Relaxed structures from a DFT study of MoCp(CO) adsorbed on Mo(111)

They can include metastable forms and reference structures, such as a clean host or a free molecule. Learned potentials proposed many of the starting structures, and made any amorphous part.

A slab (C6H5Mo85O), relaxed in rev-vdW-DF2 with the first 42 atoms held:
97
Lattice="11.7814 0 0 -5.8907 10.203 0 0 0 27.5" pbc="T T F"
Mo 9.257 0.486 6
Mo 1.683 1.943 6
Mo 5.891 3.401 6
Mo -1.683 4.859 6
Mo 2.525 6.316 6
Mo 6.732 7.774 6
Mo -0.841 9.231 6
Mo 6.732 0.972 6.909
Mo -0.841 2.429 6.909
Mo 3.366 3.887 6.909
Mo 7.574 5.344 6.909
Mo 0 6.802 6.909
Mo 4.208 8.26 6.909
Mo -3.366 9.717 6.909
Mo 0 0 7.818
Mo 4.208 1.458 7.818
Mo 8.415 2.915 7.818
Mo 0.842 4.373 7.818
Mo 5.049 5.83 7.818
Mo -2.525 7.288 7.818
Mo 1.683 8.745 7.818
Mo 9.257 0.486 8.727
Mo 1.683 1.943 8.727
Mo 5.891 3.401 8.727
Mo -1.683 4.859 8.727
Mo 2.525 6.316 8.727
Mo 6.732 7.774 8.727
Mo -0.841 9.231 8.727
Mo 6.732 0.972 9.636
Mo -0.841 2.429 9.636
Mo 3.366 3.887 9.636
Mo 7.574 5.344 9.636
Mo 0 6.802 9.636
Mo 4.208 8.26 9.636
Mo -3.366 9.717 9.636
Mo 0 0 10.545
Mo 4.208 1.458 10.545
Mo 8.415 2.915 10.545
Mo 0.842 4.373 10.545
Mo 5.049 5.83 10.545
Mo -2.525 7.288 10.545
Mo 1.683 8.745 10.545
Mo 9.256 0.485 11.462
Mo 1.682 1.943 11.465
Mo 5.891 3.401 11.469
Mo -1.681 4.855 11.47
Mo 2.522 6.319 11.47
Mo 6.73 7.771 11.473
Mo -0.844 9.231 11.469
Mo 6.735 0.967 12.351
Mo -0.842 2.434 12.387
Mo 3.355 3.886 12.384
Mo 7.573 5.34 12.396
Mo -0.006 6.798 12.395
Mo 4.205 8.246 12.391
Mo -3.364 9.715 12.388
Mo 4.237 1.458 13.302
Mo 8.403 2.897 13.3
Mo 0.828 4.372 13.297
Mo 5.031 5.832 13.294
Mo -2.531 7.27 13.299
Mo 1.674 8.761 13.301
Mo 5.893 10.193 13.291
Mo 9.271 0.474 14.134
Mo 1.681 1.942 14.245
Mo 5.89 3.416 14.207
Mo -0.854 9.218 14.213
Mo -1.712 4.837 14.277
Mo 2.478 6.351 14.272
Mo 6.721 7.779 14.262
Mo 3.357 3.889 15.007
Mo 7.541 5.333 15.031
Mo -0.026 6.811 15.037
Mo -3.316 9.714 15.01
Mo 6.735 0.97 15.111
Mo -0.842 2.425 15.056
Mo 4.201 8.224 15.058
Mo -2.538 7.267 15.747
Mo 0.058 0.03 15.811
Mo 4.123 1.5 15.774
Mo 0.833 4.356 15.756
Mo 5.016 5.814 15.76
Mo 8.365 2.852 15.893
Mo 1.656 8.799 15.921
Mo 9.357 0.387 16.776
C 6.359 0.26 17.332
C 6.634 1.734 17.308
H 5.801 2.428 17.526
H -0.564 10.116 17.509
C 4.905 9.7 17.843
C 7.92 1.928 18.053
C 1.571 9.827 18.104
H 8.185 2.884 18.523
H 1.452 8.865 18.615
O 5.658 9.186 18.6
C 8.289 0.674 18.672
H 8.896 0.571 19.57

A slab (C6H5Mo85O), relaxed in rev-vdW-DF2 with the first 42 atoms held:
97
Lattice="11.7814 0 0 -5.8907 10.203 0 0 0 27.5" pbc="T T F"
Mo 9.257 0.486 6
Mo 1.683 1.943 6
Mo 5.891 3.401 6
Mo -1.683 4.859 6
Mo 2.525 6.316 6
Mo 6.732 7.774 6
Mo -0.841 9.231 6
Mo 6.732 0.972 6.909
Mo -0.841 2.429 6.909
Mo 3.366 3.887 6.909
Mo 7.574 5.344 6.909
Mo 0 6.802 6.909
Mo 4.208 8.26 6.909
Mo -3.366 9.717 6.909
Mo 0 0 7.818
Mo 4.208 1.458 7.818
Mo 8.415 2.915 7.818
Mo 0.842 4.373 7.818
Mo 5.049 5.83 7.818
Mo -2.525 7.288 7.818
Mo 1.683 8.745 7.818
Mo 9.257 0.486 8.727
Mo 1.683 1.943 8.727
Mo 5.891 3.401 8.727
Mo -1.683 4.859 8.727
Mo 2.525 6.316 8.727
Mo 6.732 7.774 8.727
Mo -0.841 9.231 8.727
Mo 6.732 0.972 9.636
Mo -0.841 2.429 9.636
Mo 3.366 3.887 9.636
Mo 7.574 5.344 9.636
Mo 0 6.802 9.636
Mo 4.208 8.26 9.636
Mo -3.366 9.717 9.636
Mo 0 0 10.545
Mo 4.208 1.458 10.545
Mo 8.415 2.915 10.545
Mo 0.842 4.373 10.545
Mo 5.049 5.83 10.545
Mo -2.525 7.288 10.545
Mo 1.683 8.745 10.545
Mo 9.255 0.488 11.451
Mo 1.679 1.941 11.47
Mo 5.891 3.402 11.467
Mo -1.68 4.855 11.472
Mo 2.524 6.317 11.465
Mo 6.727 7.778 11.475
Mo -0.844 9.233 11.467
Mo 6.733 0.969 12.356
Mo -0.841 2.425 12.403
Mo 3.363 3.875 12.392
Mo 7.577 5.346 12.393
Mo -0.003 6.792 12.386
Mo 4.215 8.254 12.403
Mo -3.365 9.715 12.404
Mo 4.199 1.456 13.291
Mo 8.416 2.905 13.302
Mo 0.834 4.354 13.301
Mo 5.024 5.839 13.298
Mo -2.54 7.293 13.292
Mo 1.689 8.747 13.302
Mo -5.888 10.2 13.318
Mo 9.293 0.471 14.191
Mo 5.9 3.424 14.231
Mo -0.83 9.212 14.226
Mo 1.664 1.906 14.252
Mo -1.7 4.865 14.277
Mo 2.5 6.315 14.259
Mo 6.711 7.796 14.257
Mo 6.685 0.977 15.01
Mo 3.358 3.854 15.017
Mo 7.555 5.366 15.021
Mo -0.013 6.792 15.016
Mo -3.343 9.726 15.033
Mo -0.835 2.439 15.08
Mo 4.205 8.231 15.087
Mo 5.014 5.8 15.749
Mo -2.515 7.273 15.732
Mo 4.239 1.475 15.8
Mo 8.427 2.95 15.801
Mo 0.837 4.375 15.75
Mo 1.679 8.7 15.813
Mo 5.892 10.189 16.09
Mo 9.027 0.522 16.709
C 7.158 0.876 17.203
O 5.919 1.122 17.312
H 2.439 0.795 17.95
H -4.076 8.369 17.933
C 1.433 0.38 17.994
C -4.786 9.192 17.997
C 10.929 0.184 18.231
C 0.238 1.124 18.152
C 5.597 9.059 18.162
H 0.151 2.202 18.256
H 5.039 8.132 18.271
H 9.937 0.421 18.687

A slab (C6H5Mo85O), relaxed in rev-vdW-DF2 with the first 42 atoms held:
97
Lattice="11.7814 0 0 -5.8907 10.203 0 0 0 27.5" pbc="T T F"
Mo 9.257 0.486 6
Mo 1.683 1.943 6
Mo 5.891 3.401 6
Mo -1.683 4.859 6
Mo 2.525 6.316 6
Mo 6.732 7.774 6
Mo -0.841 9.231 6
Mo 6.732 0.972 6.909
Mo -0.841 2.429 6.909
Mo 3.366 3.887 6.909
Mo 7.574 5.344 6.909
Mo 0 6.802 6.909
Mo 4.208 8.26 6.909
Mo -3.366 9.717 6.909
Mo 0 0 7.818
Mo 4.208 1.458 7.818
Mo 8.415 2.915 7.818
Mo 0.842 4.373 7.818
Mo 5.049 5.83 7.818
Mo -2.525 7.288 7.818
Mo 1.683 8.745 7.818
Mo 9.257 0.486 8.727
Mo 1.683 1.943 8.727
Mo 5.891 3.401 8.727
Mo -1.683 4.859 8.727
Mo 2.525 6.316 8.727
Mo 6.732 7.774 8.727
Mo -0.841 9.231 8.727
Mo 6.732 0.972 9.636
Mo -0.841 2.429 9.636
Mo 3.366 3.887 9.636
Mo 7.574 5.344 9.636
Mo 0 6.802 9.636
Mo 4.208 8.26 9.636
Mo -3.366 9.717 9.636
Mo 0 0 10.545
Mo 4.208 1.458 10.545
Mo 8.415 2.915 10.545
Mo 0.842 4.373 10.545
Mo 5.049 5.83 10.545
Mo -2.525 7.288 10.545
Mo 1.683 8.745 10.545
Mo 9.251 0.482 11.474
Mo 1.682 1.945 11.465
Mo 5.89 3.399 11.458
Mo -1.681 4.856 11.465
Mo 2.528 6.32 11.474
Mo 6.733 7.774 11.472
Mo -0.838 9.23 11.47
Mo 6.738 0.969 12.353
Mo -0.838 2.428 12.384
Mo 3.359 3.881 12.389
Mo 7.559 5.336 12.359
Mo 0.01 6.81 12.385
Mo 4.201 8.253 12.404
Mo -3.376 9.716 12.38
Mo 4.213 1.442 13.303
Mo 8.401 2.919 13.293
Mo 0.855 4.387 13.301
Mo 5.054 5.826 13.312
Mo -2.544 7.247 13.3
Mo 1.68 8.757 13.318
Mo 5.876 10.199 13.302
Mo 5.855 3.379 14.146
Mo 9.262 0.515 14.242
Mo -1.679 4.839 14.197
Mo 6.723 7.779 14.211
Mo -0.873 9.241 14.21
Mo 1.654 1.943 14.253
Mo 2.558 6.321 14.279
Mo -0.849 2.451 15.024
Mo 0.002 6.824 15.011
Mo -3.385 9.672 15.009
Mo 6.754 0.95 15.053
Mo 3.339 3.879 15.066
Mo 7.551 5.319 15.125
Mo 4.19 8.255 15.056
Mo 11.775 0.005 15.747
Mo 0.855 4.383 15.763
Mo -2.462 7.321 15.766
Mo 1.607 8.746 15.833
Mo 4.045 1.426 15.907
Mo 8.459 3.035 15.897
Mo 5.068 5.808 15.904
Mo 5.87 3.187 16.719
C 5.823 1.119 17.022
O 6.669 0.124 17.158
C 8.238 5.05 17.34
C 7.053 5.971 17.345
H -2.551 5.473 17.58
H 7.218 7.038 17.557
C 7.814 3.806 18.062
C 5.96 5.255 18.063
H 8.531 3.144 18.562
C 6.498 4.033 18.627
H 5.138 5.784 18.561
H 6.078 3.493 19.475

A slab (C6H5Mo85O), relaxed in rev-vdW-DF2 with the first 42 atoms held:
97
Lattice="11.7814 0 0 -5.8907 10.203 0 0 0 27.5" pbc="T T F"
Mo 9.257 0.486 6
Mo 1.683 1.943 6
Mo 5.891 3.401 6
Mo -1.683 4.859 6
Mo 2.525 6.316 6
Mo 6.732 7.774 6
Mo -0.841 9.231 6
Mo 6.732 0.972 6.909
Mo -0.841 2.429 6.909
Mo 3.366 3.887 6.909
Mo 7.574 5.344 6.909
Mo 0 6.802 6.909
Mo 4.208 8.26 6.909
Mo -3.366 9.717 6.909
Mo 0 0 7.818
Mo 4.208 1.458 7.818
Mo 8.415 2.915 7.818
Mo 0.842 4.373 7.818
Mo 5.049 5.83 7.818
Mo -2.525 7.288 7.818
Mo 1.683 8.745 7.818
Mo 9.257 0.486 8.727
Mo 1.683 1.943 8.727
Mo 5.891 3.401 8.727
Mo -1.683 4.859 8.727
Mo 2.525 6.316 8.727
Mo 6.732 7.774 8.727
Mo -0.841 9.231 8.727
Mo 6.732 0.972 9.636
Mo -0.841 2.429 9.636
Mo 3.366 3.887 9.636
Mo 7.574 5.344 9.636
Mo 0 6.802 9.636
Mo 4.208 8.26 9.636
Mo -3.366 9.717 9.636
Mo 0 0 10.545
Mo 4.208 1.458 10.545
Mo 8.415 2.915 10.545
Mo 0.842 4.373 10.545
Mo 5.049 5.83 10.545
Mo -2.525 7.288 10.545
Mo 1.683 8.745 10.545
Mo 9.266 0.487 11.47
Mo 1.683 1.946 11.475
Mo 5.887 3.395 11.477
Mo -1.691 4.853 11.462
Mo 2.53 6.316 11.462
Mo 6.728 7.773 11.469
Mo -0.844 9.233 11.452
Mo -0.002 6.796 12.296
Mo 6.734 0.969 12.407
Mo -0.831 2.43 12.408
Mo 3.357 3.876 12.414
Mo 7.559 5.333 12.395
Mo 4.218 8.26 12.394
Mo -3.378 9.715 12.408
Mo 0.012 0.016 13.307
Mo 4.195 1.46 13.306
Mo 8.409 2.888 13.301
Mo 0.835 4.382 13.277
Mo 5.04 5.809 13.298
Mo -2.541 7.277 13.277
Mo 1.688 8.744 13.273
Mo -1.698 4.844 14.233
Mo 2.52 6.309 14.235
Mo -0.856 9.236 14.166
Mo 9.259 0.472 14.299
Mo 1.677 1.987 14.322
Mo 5.883 3.388 14.312
Mo 6.716 7.769 14.303
Mo -0.016 6.814 14.888
Mo 7.566 5.319 15.02
Mo 4.21 8.246 15.017
Mo 6.733 0.921 15.069
Mo -0.811 2.484 15.053
Mo 3.303 3.908 15.073
Mo -3.358 9.683 15.068
Mo 11.774 0.007 15.75
Mo 8.423 2.893 15.748
Mo 5.036 5.819 15.743
Mo 4.195 1.423 15.782
Mo -2.568 7.234 15.795
Mo 1.722 8.722 15.794
Mo 0.775 4.499 15.911
C -0.068 6.912 17.001
Mo -0.732 8.882 16.954
O 0.285 5.875 17.641
H 4.499 1.534 18.221
C 4.716 0.47 18.396
H -3.225 9.763 18.58
H 6.953 0.484 18.668
C -2.149 9.659 18.695
C 0.123 10.146 18.732
C -1.46 8.513 19.162
C -0.058 8.815 19.19
H -1.911 7.569 19.455
H 0.726 8.134 19.511

A slab (C6H5Mo85O), relaxed in rev-vdW-DF2 with the first 42 atoms held:
97
Lattice="11.7814 0 0 -5.8907 10.203 0 0 0 27.5" pbc="T T F"
Mo 9.257 0.486 6
Mo 1.683 1.943 6
Mo 5.891 3.401 6
Mo -1.683 4.859 6
Mo 2.525 6.316 6
Mo 6.732 7.774 6
Mo -0.841 9.231 6
Mo 6.732 0.972 6.909
Mo -0.841 2.429 6.909
Mo 3.366 3.887 6.909
Mo 7.574 5.344 6.909
Mo 0 6.802 6.909
Mo 4.208 8.26 6.909
Mo -3.366 9.717 6.909
Mo 0 0 7.818
Mo 4.208 1.458 7.818
Mo 8.415 2.915 7.818
Mo 0.842 4.373 7.818
Mo 5.049 5.83 7.818
Mo -2.525 7.288 7.818
Mo 1.683 8.745 7.818
Mo 9.257 0.486 8.727
Mo 1.683 1.943 8.727
Mo 5.891 3.401 8.727
Mo -1.683 4.859 8.727
Mo 2.525 6.316 8.727
Mo 6.732 7.774 8.727
Mo -0.841 9.231 8.727
Mo 6.732 0.972 9.636
Mo -0.841 2.429 9.636
Mo 3.366 3.887 9.636
Mo 7.574 5.344 9.636
Mo 0 6.802 9.636
Mo 4.208 8.26 9.636
Mo -3.366 9.717 9.636
Mo 0 0 10.545
Mo 4.208 1.458 10.545
Mo 8.415 2.915 10.545
Mo 0.842 4.373 10.545
Mo 5.049 5.83 10.545
Mo -2.525 7.288 10.545
Mo 1.683 8.745 10.545
Mo 9.258 0.482 11.468
Mo 1.684 1.948 11.468
Mo 5.888 3.399 11.473
Mo -1.682 4.862 11.471
Mo 2.518 6.316 11.46
Mo 6.732 7.774 11.457
Mo -0.839 9.227 11.473
Mo 6.734 0.965 12.396
Mo -0.841 2.431 12.394
Mo 3.368 3.875 12.388
Mo 7.58 5.343 12.393
Mo 0.003 6.796 12.371
Mo 4.205 8.264 12.377
Mo -3.367 9.712 12.388
Mo 4.192 1.457 13.297
Mo 8.412 2.91 13.292
Mo 0.83 4.396 13.309
Mo 5.049 5.823 13.283
Mo -2.506 7.29 13.296
Mo 1.668 8.719 13.307
Mo 5.884 10.198 13.289
Mo 2.529 6.29 14.143
Mo -1.677 4.857 14.229
Mo 6.72 7.772 14.232
Mo 9.257 0.484 14.27
Mo 1.655 1.973 14.266
Mo 5.884 3.414 14.262
Mo -0.842 9.226 14.257
Mo 6.715 0.978 15.02
Mo -0.859 2.43 15.024
Mo 7.62 5.352 15.016
Mo 4.192 8.245 15.05
Mo -3.383 9.703 15.014
Mo 3.375 3.86 15.059
Mo -0.055 6.81 15.155
Mo 8.408 2.885 15.739
Mo 4.188 1.438 15.753
Mo 5.071 5.873 15.805
Mo -2.621 7.326 15.811
Mo 1.72 8.764 15.806
Mo 5.887 10.188 15.751
Mo 0.874 4.356 15.948
Mo 2.511 6.222 16.78
C -0.771 6.772 17.258
C -0.511 5.356 17.606
C 0.507 7.476 17.644
H -1.318 4.63 17.705
H -1.689 7.241 17.734
C 4.031 5.476 17.852
H 0.454 8.562 17.852
C 0.737 5.258 18.314
C 1.285 6.594 18.515
O 4.872 5.032 18.565
H 1.026 4.394 18.914
H 1.849 6.906 19.394
